Relaxed surfaces of Cu3SbS4 (I-42m)

Miller indices refer to the conventional cell with roughly a = 5.4 Å, c = 10.8 Å. A slab's termination, or an adsorbate's site, needn't be the most stable one. Unless it was free, the lattice is the bulk crystal's, which may come from another functional.

A (112) slab (9 Cu, 12 S and 3 Sb atoms), relaxed in RPBE with the first 8 atoms held:
24
Lattice="6.7251 0 0 0 7.7803 0 0 0 21.4649" pbc="T T F"
S 1.042 1.842 10.313
S 4.591 3.89 10.32
S 1.042 5.938 10.313
S 4.473 0 10.487
Cu 2.224 0 11.152
Cu 5.587 1.945 11.152
Sb 2.224 3.89 11.152
Cu 5.587 5.835 11.152
S 0.053 0 7.218
S 3.304 2.013 7.227
S 3.304 5.767 7.227
S 0.011 3.89 7.352
Cu 1.046 1.98 7.919
Cu 4.578 3.89 7.921
Cu 1.046 5.8 7.919
Sb 4.448 0 7.979
S 2.203 0 13.527
S 5.551 1.955 13.526
S 5.551 5.826 13.526
Cu 6.71 3.89 13.837
Cu 3.317 1.932 13.866
S 2.227 3.89 13.907
Cu 3.317 5.849 13.866
Sb 6.68 0 14.659

A (112) slab (9 Cu, 12 S and 3 Sb atoms), relaxed in RPBE with the first 12 atoms held:
24
Lattice="6.7251 0 0 0 7.7803 0 0 0 21.4649" pbc="T T F"
S 0.053 0 5.968
S 3.304 2.013 5.977
S 3.304 5.767 5.977
S 0.011 3.89 6.102
Sb 4.448 0 6.729
Cu 1.046 1.98 6.669
Cu 4.578 3.89 6.671
Cu 1.046 5.8 6.669
S 1.042 1.842 9.063
S 4.591 3.89 9.07
S 1.042 5.938 9.063
S 4.473 0 9.237
Cu 2.174 0 9.873
Cu 5.612 1.962 9.899
Cu 5.612 5.818 9.899
Sb 2.234 3.89 10.026
S 2.219 0 12.26
S 5.551 1.965 12.271
S 5.551 5.815 12.271
Cu 3.314 1.944 12.682
Cu 0.005 3.89 12.664
Cu 3.314 5.836 12.682
S 2.23 3.89 12.929
Sb 6.687 0 13.388

A (112) slab with OH added as an adsorbate (9 Cu, 1 H, 1 O, 12 S and 3 Sb atoms), relaxed in RPBE with the first 12 atoms held:
26
Lattice="6.7251 0 0 0 7.7803 0 0 0 21.4649" pbc="T T F"
Sb 6.68 0 5.556
Cu 3.317 1.932 6.349
S 2.227 3.89 6.308
Cu 3.317 5.849 6.349
Cu 6.71 3.89 6.378
S 2.203 0 6.687
S 5.551 1.955 6.689
S 5.551 5.826 6.689
Cu 2.224 0 9.063
Cu 5.587 1.945 9.063
Sb 2.224 3.89 9.063
Cu 5.587 5.835 9.063
S 4.466 0 9.739
S 1.039 1.855 9.92
S 4.585 3.89 9.889
S 1.037 5.931 9.91
Sb 4.454 0.002 12.245
Cu 4.494 3.88 12.25
Cu 1.106 1.931 12.314
Cu 1.109 5.868 12.278
S 0.005 3.9 12.892
S 3.318 2.004 13.039
S 3.32 5.772 13.034
S 0.044 7.779 13.031
O 6.699 3.84 14.598
H 6.177 4.615 14.886

A (112) slab with OH added as an adsorbate (9 Cu, 1 H, 1 O, 12 S and 3 Sb atoms), relaxed in RPBE with the first 12 atoms held:
26
Lattice="6.7251 0 0 0 7.7803 0 0 0 21.4649" pbc="T T F"
S 0.053 0 5.968
S 3.304 2.013 5.977
S 3.304 5.767 5.977
S 0.011 3.89 6.102
Sb 4.448 0 6.729
Cu 1.046 1.98 6.669
Cu 4.578 3.89 6.671
Cu 1.046 5.8 6.669
S 1.042 1.842 9.063
S 4.591 3.89 9.07
S 1.042 5.938 9.063
S 4.473 0 9.237
Cu 2.196 0 9.873
Cu 5.607 1.961 9.903
Cu 5.608 5.819 9.903
Sb 2.232 3.889 10.049
S 5.542 1.979 12.261
S 5.541 5.797 12.261
S 2.198 7.777 12.261
Cu 3.286 1.963 12.641
Cu 0.03 3.888 12.649
Cu 3.286 5.811 12.645
S 2.225 3.885 13.277
Sb 6.663 7.778 13.375
O 2.123 3.88 15.027
H 3.048 3.876 15.338
